Relaxed structures from a DFT study of interstitial Si at the Si core of the Frank partial of vacancy type in SiC (P63mc)

They can include metastable forms and reference structures, such as a clean host or a free molecule. Learned potentials proposed many of the starting structures, and made any amorphous part.

The defect in the perfect supercell (C384Si385), relaxed in r2SCAN:
769
Lattice="15.992 -20.1532 0 15.992 20.1532 0 0 0 12.3107" pbc="T T T"
C 15.459 -18.476 0
C 17.853 -15.689 0.018
C 21.341 -13.223 0.004
Si 19.562 -12.593 0
C 19.553 -10.702 -0.001
Si 21.328 -10.078 0.001
C 10.662 -8.193 -0.001
C 21.323 -8.191 0
Si 7.108 -7.556 0
Si 17.768 -7.565 -0.001
Si 23.098 -7.56 0
C 7.109 -5.661 0.001
C 12.44 -5.669 0
C 17.767 -5.67 -0.001
C 23.095 -5.666 -0.001
Si 5.334 -5.034 0.004
Si 10.665 -5.043 0.001
Si 15.991 -5.046 -0.001
Si 21.317 -5.044 -0.001
Si 26.643 -5.046 0
C 10.667 -3.154 0.002
C 15.991 -3.156 -0.001
C 5.339 -3.146 0.006
Si 3.57 -2.511 0.019
Si 8.893 -2.519 0.003
Si 14.217 -2.524 0
C 3.596 -0.62 0.026
C 8.9 -0.625 0.005
C 14.218 -0.628 0.001
Si 5.381 0.012 0.015
Si 10.676 -0.001 0.003
Si 15.992 -0.003 0
C 5.424 1.895 0.029
C 10.687 1.888 0.004
C 15.995 1.887 0
Si 7.178 2.523 0.016
Si 12.457 2.519 0.002
C 7.146 4.418 0.006
C 12.454 4.415 0.002
Si 5.369 5.044 0.006
Si 10.68 5.04 0.003
Si 15.997 5.041 0
C 10.672 6.929 0.002
C 15.995 6.93 0
Si 8.895 7.559 0.003
Si 14.22 7.561 0.001
Si 19.544 7.562 -0.001
C 8.889 9.452 0.002
C 14.218 9.457 0.001
C 19.544 9.459 0
Si 10.664 10.075 0.001
Si 15.993 10.082 0.001
Si 21.322 10.081 -0.001
C 10.66 11.963 0.001
C 15.992 11.973 0.001
C 21.321 11.972 -0.001
Si 12.434 12.592 0.001
Si 17.767 12.606 0.001
C 12.43 14.484 0.001
C 17.765 14.507 0.002
Si 15.987 15.128 -0.001
C 15.974 17.038 0.003
Si 14.146 17.576 -0.001
Si 31.766 -0.112 0.131
Si 2.403 2.691 0.081
Si 15.011 -17.667 1.545
C 15.099 -15.771 1.531
Si 13.319 -15.131 1.528
C 13.327 -13.24 1.532
Si 11.549 -12.604 1.533
Si 16.887 -12.609 1.534
C 11.551 -10.708 1.535
C 16.884 -10.712 1.535
C 22.217 -10.7 1.541
Si 7.995 -10.077 1.537
Si 13.329 -10.089 1.534
Si 18.661 -10.084 1.539
C 7.996 -8.188 1.538
C 13.328 -8.198 1.536
C 18.657 -8.195 1.539
C 23.988 -8.19 1.54
Si 9.774 -7.561 1.538
Si 15.105 -7.567 1.537
Si 20.433 -7.562 1.539
Si 25.763 -7.561 1.54
C 9.775 -5.666 1.539
C 15.104 -5.671 1.538
C 20.431 -5.668 1.538
C 25.758 -5.667 1.54
Si 8 -5.04 1.54
Si 13.329 -5.045 1.538
Si 18.654 -5.045 1.538
Si 23.98 -5.043 1.539
C 8.004 -3.152 1.542
C 13.33 -3.156 1.539
C 18.652 -3.156 1.538
C 23.975 -3.155 1.538
C 2.664 -3.142 1.545
Si 6.232 -2.517 1.547
Si 11.556 -2.523 1.54
Si 16.877 -2.524 1.538
Si 22.198 -2.523 1.537
Si 27.514 -2.53 1.542
C 11.56 -0.628 1.542
C 16.877 -0.629 1.538
C 22.192 -0.629 1.537
C 27.489 -0.638 1.543
Si 2.674 0.021 1.54
Si 8.023 0.002 1.55
Si 13.334 -0.003 1.54
Si 18.65 -0.003 1.537
Si 23.964 -0.004 1.536
Si 29.25 -0.007 1.546
C 13.34 1.887 1.541
C 18.651 1.887 1.536
C 23.96 1.885 1.534
Si 9.809 2.52 1.548
Si 15.112 2.519 1.539
Si 20.424 2.519 1.535
Si 25.732 2.515 1.534
C 9.798 4.415 1.544
C 15.112 4.415 1.539
C 20.429 4.415 1.535
C 25.75 4.41 1.532
Si 8.023 5.041 1.547
Si 13.338 5.04 1.54
Si 18.656 5.041 1.537
Si 23.977 5.037 1.533
C 8.01 6.929 1.544
C 13.334 6.929 1.54
C 18.657 6.931 1.538
C 23.982 6.927 1.535
Si 6.233 7.56 1.544
Si 11.558 7.559 1.541
Si 16.882 7.562 1.539
Si 22.207 7.56 1.536
C 11.554 9.454 1.54
C 16.881 9.458 1.539
C 22.209 9.456 1.537
Si 8 10.075 1.541
Si 13.329 10.078 1.54
Si 18.657 10.083 1.538
C 13.327 11.967 1.54
C 18.656 11.974 1.539
Si 15.103 12.601 1.539
Si 20.434 12.601 1.54
C 15.099 14.5 1.539
C 20.433 14.497 1.541
Si 13.311 15.099 1.547
Si 18.657 15.121 1.544
Si 18.706 -15.074 1.571
C 18.679 -13.204 1.551
C 29.291 -3.178 1.553
C 0.875 -0.62 1.553
C 6.246 -0.624 1.554
C 8.046 1.89 1.557
C 29.219 1.88 1.56
Si 4.572 2.526 1.603
C 4.488 4.423 1.555
Si 16.877 17.637 1.557
C 2.837 1.889 1.668
C 15.997 -18.264 3.044
Si 17.79 -17.623 3.088
C 17.782 -15.732 3.077
Si 15.992 -15.128 3.066
C 10.656 -13.229 3.072
C 15.995 -13.237 3.07
C 21.339 -13.222 3.086
Si 14.216 -12.606 3.071
Si 19.561 -12.586 3.09
C 8.882 -10.701 3.075
C 14.217 -10.71 3.074
C 19.553 -10.697 3.082
Si 10.662 -10.082 3.074
Si 15.994 -10.087 3.074
Si 21.329 -10.076 3.081
C 10.662 -8.193 3.076
C 15.993 -8.197 3.076
C 21.323 -8.19 3.078
Si 7.108 -7.557 3.077
Si 12.44 -7.565 3.075
Si 17.768 -7.564 3.077
Si 23.099 -7.559 3.078
C 7.109 -5.662 3.079
C 12.441 -5.67 3.077
C 17.767 -5.669 3.077
C 23.094 -5.666 3.077
Si 5.333 -5.036 3.081
Si 10.665 -5.043 3.078
Si 15.992 -5.046 3.077
Si 21.317 -5.043 3.077
Si 26.643 -5.044 3.08
C 10.668 -3.155 3.079
C 15.991 -3.157 3.077
C 21.313 -3.155 3.076
C 26.635 -3.158 3.081
C 5.336 -3.148 3.082
Si 3.56 -2.512 3.086
Si 8.894 -2.521 3.082
Si 14.217 -2.524 3.078
Si 19.538 -2.523 3.076
Si 24.858 -2.524 3.078
C 3.564 -0.622 3.08
C 8.903 -0.627 3.086
C 14.219 -0.629 3.078
C 19.534 -0.628 3.076
C 24.846 -0.63 3.078
C 30.188 -0.625 3.068
Si 5.354 0 3.091
Si 10.678 -0.002 3.083
Si 15.993 -0.003 3.077
Si 21.307 -0.003 3.075
Si 26.616 -0.003 3.08
Si 31.971 0.007 3.086
C 5.417 1.885 3.127
C 10.689 1.887 3.086
C 15.996 1.887 3.077
C 21.305 1.887 3.073
C 26.601 1.885 3.081
Si 7.168 2.519 3.104
Si 12.459 2.519 3.082
Si 17.768 2.52 3.075
Si 23.076 2.519 3.072
Si 28.37 2.515 3.08
C 7.139 4.416 3.088
C 12.454 4.415 3.08
C 17.771 4.416 3.076
C 23.088 4.414 3.072
C 28.413 4.41 3.07
Si 5.363 5.044 3.096
Si 10.68 5.04 3.083
Si 15.998 5.041 3.077
Si 21.315 5.04 3.074
Si 26.64 5.036 3.07
C 10.672 6.928 3.081
C 15.996 6.93 3.078
C 21.319 6.93 3.075
Si 8.895 7.559 3.082
Si 14.22 7.561 3.079
Si 19.544 7.562 3.076
Si 24.872 7.557 3.073
C 8.889 9.452 3.08
C 14.218 9.456 3.079
C 19.544 9.458 3.077
Si 10.664 10.075 3.079
Si 15.993 10.081 3.078
Si 21.321 10.08 3.077
C 10.66 11.962 3.079
C 15.991 11.971 3.079
C 21.322 11.969 3.078
Si 12.435 12.591 3.082
Si 17.768 12.602 3.079
C 12.429 14.482 3.085
C 17.766 14.497 3.08
Si 15.987 15.117 3.082
C 15.983 17.004 3.084
Si 14.2 17.631 3.077
Si 15.094 -17.632 4.581
C 15.097 -15.74 4.602
Si 13.316 -15.119 4.604
Si 18.666 -15.118 4.625
C 13.324 -13.231 4.609
C 18.665 -13.229 4.62
Si 11.547 -12.599 4.611
Si 16.884 -12.604 4.612
C 11.549 -10.705 4.613
C 16.883 -10.708 4.613
C 22.217 -10.701 4.62
Si 7.995 -10.077 4.614
Si 13.327 -10.085 4.613
Si 18.66 -10.081 4.619
C 7.996 -8.188 4.616
C 13.328 -8.196 4.615
C 18.657 -8.193 4.617
C 23.988 -8.19 4.617
Si 9.774 -7.561 4.615
Si 15.104 -7.566 4.615
Si 20.433 -7.561 4.617
Si 25.763 -7.56 4.618
C 9.775 -5.666 4.617
C 15.104 -5.67 4.616
C 20.43 -5.667 4.616
C 25.757 -5.667 4.618
Si 8 -5.041 4.618
Si 13.329 -5.046 4.616
Si 18.654 -5.044 4.616
Si 23.98 -5.043 4.617
C 8.003 -3.153 4.62
C 13.331 -3.157 4.617
C 18.652 -3.156 4.615
C 23.974 -3.155 4.616
C 29.307 -3.15 4.617
C 2.664 -3.146 4.62
Si 6.228 -2.519 4.622
Si 11.557 -2.524 4.618
Si 16.877 -2.524 4.616
Si 22.198 -2.523 4.615
Si 27.527 -2.52 4.615
C 0.887 -0.621 4.614
C 6.236 -0.628 4.627
C 11.563 -0.629 4.619
C 16.876 -0.629 4.616
C 22.19 -0.628 4.614
C 27.521 -0.626 4.611
Si 2.671 0.006 4.617
Si 8.016 -0.002 4.625
Si 13.337 -0.003 4.618
Si 18.649 -0.003 4.615
Si 23.961 -0.002 4.614
Si 29.298 0.003 4.608
C 2.677 1.892 4.628
C 8.04 1.886 4.636
C 13.344 1.886 4.618
C 18.65 1.887 4.614
C 23.953 1.887 4.611
C 29.297 1.889 4.598
Si 4.466 2.517 4.63
Si 9.806 2.519 4.627
Si 15.114 2.519 4.616
Si 20.421 2.52 4.612
Si 25.722 2.519 4.608
C 4.457 4.413 4.623
C 9.795 4.415 4.622
C 15.114 4.415 4.616
C 20.428 4.416 4.613
C 25.746 4.414 4.607
Si 8.019 5.04 4.626
Si 13.34 5.04 4.618
Si 18.656 5.041 4.614
Si 23.975 5.039 4.61
C 8.01 6.928 4.622
C 13.335 6.929 4.618
C 18.657 6.931 4.615
C 23.981 6.928 4.612
Si 6.232 7.559 4.624
Si 11.559 7.56 4.619
Si 16.882 7.563 4.617
Si 22.207 7.561 4.614
C 11.555 9.454 4.618
C 16.88 9.459 4.618
C 22.209 9.456 4.615
Si 8.001 10.076 4.619
Si 13.33 10.077 4.618
Si 18.657 10.082 4.617
C 13.327 11.965 4.619
C 18.656 11.971 4.618
Si 15.102 12.6 4.619
Si 20.434 12.6 4.617
C 15.098 14.494 4.62
C 20.434 14.495 4.618
Si 13.319 15.114 4.618
Si 18.657 15.12 4.619
Si 16.877 17.64 4.62
Si 15.982 -20.143 6.143
C 15.981 -18.26 6.104
Si 15.987 -15.12 6.146
C 10.654 -13.227 6.149
C 15.993 -13.232 6.149
Si 14.214 -12.602 6.149
C 24.852 -0.628 6.149
C 30.193 -0.62 6.149
Si 26.625 0 6.145
C 26.612 1.888 6.134
Si 23.071 2.519 6.147
Si 28.386 2.52 6.126
C 23.086 4.415 6.149
C 28.412 4.414 6.139
Si 26.638 5.038 6.144
Si 17.766 -17.637 6.16
C 17.769 -15.742 6.16
C 21.333 -13.228 6.159
Si 19.552 -12.602 6.16
C 8.882 -10.701 6.153
C 14.215 -10.708 6.152
C 19.549 -10.706 6.157
Si 10.661 -10.081 6.153
Si 15.993 -10.087 6.154
Si 21.326 -10.079 6.157
C 10.662 -8.192 6.154
C 15.992 -8.197 6.154
C 21.321 -8.192 6.156
Si 7.108 -7.557 6.155
Si 12.44 -7.564 6.154
Si 17.768 -7.563 6.155
Si 23.097 -7.561 6.155
C 7.109 -5.662 6.157
C 12.441 -5.669 6.155
C 17.767 -5.669 6.155
C 23.093 -5.667 6.154
Si 5.332 -5.037 6.157
Si 10.665 -5.044 6.156
Si 15.991 -5.046 6.155
Si 21.316 -5.043 6.154
Si 26.645 -5.041 6.155
C 10.668 -3.156 6.157
C 15.991 -3.156 6.155
C 21.312 -3.155 6.153
C 26.64 -3.154 6.152
C 5.334 -3.149 6.159
Si 3.558 -2.512 6.157
Si 8.895 -2.523 6.157
Si 14.217 -2.524 6.156
Si 19.537 -2.523 6.154
Si 24.861 -2.522 6.152
C 3.561 -0.62 6.157
C 8.905 -0.63 6.157
C 14.22 -0.629 6.157
C 19.533 -0.628 6.154
Si 5.343 0.002 6.16
Si 10.68 -0.003 6.157
Si 15.993 -0.003 6.155
Si 21.305 -0.002 6.152
C 5.35 1.889 6.168
C 10.697 1.885 6.157
C 15.996 1.887 6.155
C 21.301 1.887 6.15
Si 7.133 2.518 6.163
Si 12.462 2.519 6.156
Si 17.768 2.52 6.154
C 7.125 4.414 6.161
C 12.456 4.415 6.156
C 17.771 4.416 6.154
Si 5.344 5.035 6.163
Si 10.682 5.04 6.158
Si 15.998 5.041 6.155
Si 21.314 5.041 6.151
C 10.674 6.929 6.157
C 15.996 6.93 6.156
C 21.318 6.931 6.153
Si 8.898 7.56 6.158
Si 14.221 7.561 6.156
Si 19.544 7.563 6.154
Si 24.871 7.558 6.151
C 8.891 9.454 6.157
C 14.219 9.455 6.157
C 19.544 9.459 6.156
Si 10.666 10.077 6.156
Si 15.993 10.082 6.157
Si 21.321 10.08 6.155
C 10.662 11.964 6.156
C 15.991 11.973 6.159
C 21.322 11.969 6.156
Si 12.437 12.597 6.156
Si 17.768 12.602 6.157
C 12.433 14.491 6.156
C 17.766 14.497 6.158
Si 15.989 15.122 6.158
C 15.986 17.009 6.16
Si 14.204 17.639 6.154
Si 15.03 -17.639 7.598
C 15.085 -15.746 7.672
Si 13.311 -15.119 7.679
Si 18.662 -15.129 7.703
C 13.321 -13.231 7.687
C 18.662 -13.236 7.698
Si 11.545 -12.599 7.689
Si 16.882 -12.61 7.693
C 11.548 -10.705 7.691
C 16.882 -10.712 7.693
C 22.218 -10.701 7.694
Si 7.995 -10.077 7.693
Si 13.327 -10.086 7.692
Si 18.659 -10.083 7.694
C 7.996 -8.188 7.694
C 13.327 -8.196 7.693
C 18.656 -8.195 7.694
C 23.987 -8.19 7.694
Si 9.774 -7.561 7.694
Si 15.104 -7.566 7.694
Si 20.432 -7.562 7.694
Si 25.762 -7.56 7.693
C 9.775 -5.666 7.695
C 15.104 -5.671 7.694
C 20.43 -5.668 7.693
C 25.757 -5.667 7.691
Si 8 -5.041 7.695
Si 13.329 -5.046 7.694
Si 18.654 -5.044 7.694
Si 23.979 -5.043 7.692
C 8.004 -3.153 7.696
C 13.33 -3.156 7.695
C 18.652 -3.156 7.693
C 23.973 -3.155 7.689
C 2.664 -3.145 7.695
C 29.307 -3.149 7.692
Si 6.23 -2.519 7.694
Si 11.556 -2.523 7.696
Si 16.877 -2.524 7.694
Si 22.197 -2.523 7.691
Si 27.524 -2.52 7.69
C 0.889 -0.62 7.679
C 6.244 -0.628 7.689
C 11.562 -0.629 7.697
C 16.877 -0.629 7.694
C 22.19 -0.629 7.689
C 27.511 -0.627 7.683
Si 2.667 0.017 7.688
Si 8.022 -0.001 7.692
Si 13.336 -0.003 7.695
Si 18.649 -0.003 7.693
Si 23.962 -0.003 7.685
Si 29.284 0.006 7.678
C 2.659 1.894 7.71
C 8.048 1.886 7.683
C 13.343 1.886 7.696
C 18.65 1.887 7.693
C 23.952 1.886 7.68
C 29.248 1.891 7.652
Si 4.459 2.518 7.71
Si 9.81 2.519 7.689
Si 15.113 2.519 7.695
Si 20.422 2.52 7.691
Si 25.722 2.518 7.671
C 4.455 4.413 7.703
C 9.797 4.415 7.694
C 15.113 4.415 7.694
C 20.429 4.416 7.691
C 25.747 4.414 7.682
Si 8.021 5.041 7.693
Si 13.339 5.04 7.695
Si 18.656 5.041 7.693
Si 23.975 5.039 7.687
C 8.011 6.929 7.694
C 13.335 6.929 7.695
C 18.657 6.931 7.694
C 23.981 6.928 7.69
Si 6.232 7.559 7.694
Si 11.559 7.56 7.696
Si 16.882 7.563 7.695
Si 22.207 7.561 7.692
C 11.556 9.455 7.695
C 16.881 9.459 7.695
C 22.208 9.456 7.694
Si 8.001 10.076 7.695
Si 13.331 10.079 7.695
Si 18.657 10.083 7.695
C 13.329 11.969 7.694
C 18.656 11.974 7.697
Si 15.104 12.607 7.699
Si 20.434 12.601 7.695
C 15.103 14.51 7.704
C 20.433 14.496 7.697
Si 13.318 15.117 7.694
Si 18.657 15.121 7.694
Si 16.881 17.648 7.69
C 15.871 -18.28 9.1
Si 31.914 0.031 9.146
Si 15.982 -15.146 9.227
C 10.654 -13.228 9.227
C 15.99 -13.249 9.23
C 21.34 -13.222 9.231
Si 14.215 -12.609 9.227
Si 19.559 -12.595 9.228
C 8.882 -10.701 9.231
C 14.216 -10.713 9.23
C 19.552 -10.703 9.23
Si 10.661 -10.082 9.231
Si 15.994 -10.09 9.232
Si 21.328 -10.079 9.232
C 10.662 -8.193 9.232
C 15.992 -8.199 9.232
C 21.323 -8.191 9.233
Si 7.109 -7.556 9.233
Si 12.44 -7.565 9.232
Si 17.768 -7.565 9.233
Si 23.098 -7.56 9.233
C 7.109 -5.662 9.235
C 12.44 -5.669 9.233
C 17.767 -5.67 9.232
C 23.094 -5.667 9.232
Si 5.334 -5.035 9.234
Si 10.665 -5.043 9.233
Si 15.991 -5.046 9.233
Si 21.317 -5.044 9.232
Si 26.642 -5.045 9.229
C 10.667 -3.154 9.235
C 15.991 -3.156 9.233
C 21.313 -3.155 9.231
C 26.633 -3.158 9.225
C 5.338 -3.149 9.236
Si 3.567 -2.517 9.222
Si 8.893 -2.52 9.235
Si 14.217 -2.524 9.234
Si 19.538 -2.523 9.232
Si 24.857 -2.524 9.227
C 3.589 -0.632 9.204
C 8.901 -0.626 9.235
C 14.219 -0.629 9.234
C 19.535 -0.628 9.231
C 24.843 -0.631 9.223
C 30.163 -0.629 9.227
Si 5.376 0.011 9.225
Si 10.677 -0.002 9.234
Si 15.992 -0.003 9.233
Si 21.307 -0.003 9.229
Si 26.612 -0.004 9.217
C 5.436 1.892 9.198
C 10.687 1.887 9.233
C 15.996 1.887 9.233
C 21.306 1.887 9.228
C 26.585 1.883 9.202
Si 7.178 2.523 9.214
Si 12.457 2.519 9.233
Si 17.768 2.52 9.232
Si 23.079 2.518 9.224
Si 28.345 2.515 9.182
C 7.143 4.418 9.23
C 12.454 4.415 9.233
C 17.771 4.416 9.232
C 23.089 4.414 9.227
C 28.409 4.41 9.216
Si 5.365 5.044 9.227
Si 10.68 5.04 9.234
Si 15.997 5.041 9.233
Si 21.316 5.04 9.229
Si 26.637 5.036 9.222
C 10.673 6.929 9.234
C 15.996 6.931 9.233
C 21.319 6.93 9.231
Si 8.896 7.559 9.234
Si 14.221 7.561 9.234
Si 19.544 7.562 9.232
Si 24.871 7.557 9.229
C 8.89 9.453 9.234
C 14.219 9.457 9.234
C 19.544 9.459 9.234
Si 10.665 10.076 9.234
Si 15.993 10.083 9.234
Si 21.321 10.081 9.233
C 10.66 11.963 9.233
C 15.993 11.974 9.235
C 21.321 11.972 9.235
Si 12.434 12.593 9.231
Si 17.767 12.608 9.236
C 12.428 14.482 9.227
C 17.766 14.51 9.238
Si 15.992 15.139 9.246
Si 14.189 17.638 9.234
Si 17.725 -17.632 9.275
C 17.769 -15.749 9.256
C 15.992 17.057 9.253
Si 14.933 -17.651 10.69
C 2.954 1.856 10.667
C 29.173 1.874 10.709
Si 4.618 2.528 10.749
C 15.087 -15.775 10.766
Si 13.308 -15.128 10.763
Si 18.705 -15.103 10.763
C 13.324 -13.239 10.766
C 18.678 -13.222 10.766
Si 11.547 -12.603 10.767
Si 16.887 -12.618 10.768
C 11.55 -10.708 10.769
C 16.884 -10.718 10.77
C 22.217 -10.701 10.772
Si 7.995 -10.077 10.771
Si 13.329 -10.09 10.77
Si 18.66 -10.085 10.77
C 7.996 -8.188 10.772
C 13.328 -8.199 10.771
C 18.657 -8.196 10.771
C 23.987 -8.19 10.772
Si 9.774 -7.561 10.771
Si 15.104 -7.567 10.771
Si 20.433 -7.563 10.772
Si 25.763 -7.56 10.772
C 9.775 -5.666 10.772
C 15.104 -5.671 10.771
C 20.43 -5.668 10.771
C 25.758 -5.667 10.77
Si 8 -5.039 10.773
Si 13.329 -5.045 10.772
Si 18.654 -5.045 10.771
Si 23.98 -5.043 10.77
C 8.003 -3.15 10.774
C 13.329 -3.156 10.772
C 18.652 -3.156 10.771
C 23.974 -3.156 10.769
C 29.288 -3.179 10.756
C 2.66 -3.103 10.78
Si 6.229 -2.516 10.775
Si 11.555 -2.523 10.773
Si 16.878 -2.524 10.771
Si 22.198 -2.523 10.769
Si 27.511 -2.531 10.765
C 6.24 -0.621 10.775
C 11.559 -0.627 10.774
C 16.877 -0.629 10.772
C 22.191 -0.629 10.768
C 27.486 -0.64 10.756
C 0.882 -0.393 10.798
Si 2.831 -0.011 10.769
Si 8.02 0.004 10.774
Si 13.334 -0.003 10.773
Si 18.651 -0.003 10.77
Si 23.963 -0.004 10.765
Si 29.246 -0.011 10.753
C 8.04 1.892 10.772
C 13.34 1.887 10.773
C 18.652 1.887 10.77
C 23.959 1.884 10.764
Si 9.807 2.52 10.773
Si 15.111 2.519 10.772
Si 20.425 2.519 10.768
Si 25.73 2.514 10.758
C 4.499 4.418 10.769
C 9.798 4.416 10.773
C 15.112 4.415 10.772
C 20.43 4.415 10.768
C 25.751 4.41 10.763
Si 8.023 5.041 10.773
Si 13.338 5.04 10.773
Si 18.657 5.041 10.77
Si 23.977 5.037 10.766
C 8.01 6.929 10.774
C 13.334 6.929 10.773
C 18.657 6.931 10.771
C 23.982 6.926 10.768
Si 6.233 7.559 10.772
Si 11.558 7.559 10.773
Si 16.882 7.563 10.772
Si 22.208 7.56 10.77
C 11.554 9.454 10.773
C 16.881 9.459 10.773
C 22.209 9.456 10.771
Si 8 10.075 10.773
Si 13.33 10.079 10.773
Si 18.657 10.084 10.772
C 13.327 11.968 10.772
C 18.656 11.976 10.773
Si 15.103 12.603 10.773
Si 20.431 12.606 10.773
C 15.099 14.502 10.774
C 20.428 14.507 10.775
Si 13.309 15.099 10.765
Si 18.651 15.136 10.776
Si 16.88 17.685 10.795
Si 16.973 -18.572 11.377
Si 16.01 -15.179 12.306
C 16.006 -13.268 12.306
C 10.656 -13.232 12.305
Si 14.224 -12.62 12.305
C 8.883 -10.702 12.309
C 14.22 -10.719 12.307
Si 10.662 -10.083 12.308
Si 15.995 -10.09 12.307
C 15.993 -8.199 12.309
Si 12.44 -7.565 12.309
C 21.314 -3.155 12.309
C 26.635 -3.159 12.309
Si 19.538 -2.523 12.309
Si 24.857 -2.525 12.308
C 30.059 -0.731 12.304
C 19.535 -0.628 12.309
C 24.845 -0.632 12.306
Si 21.308 -0.003 12.308
Si 26.615 -0.008 12.305
C 21.307 1.886 12.307
C 26.604 1.879 12.303
Si 17.768 2.519 12.309
Si 23.08 2.517 12.305
Si 28.374 2.506 12.3
C 17.77 4.416 12.309
C 23.09 4.413 12.305
C 28.413 4.403 12.302
Si 21.317 5.039 12.307
Si 26.64 5.031 12.303
C 21.319 6.929 12.308
Si 24.873 7.555 12.307
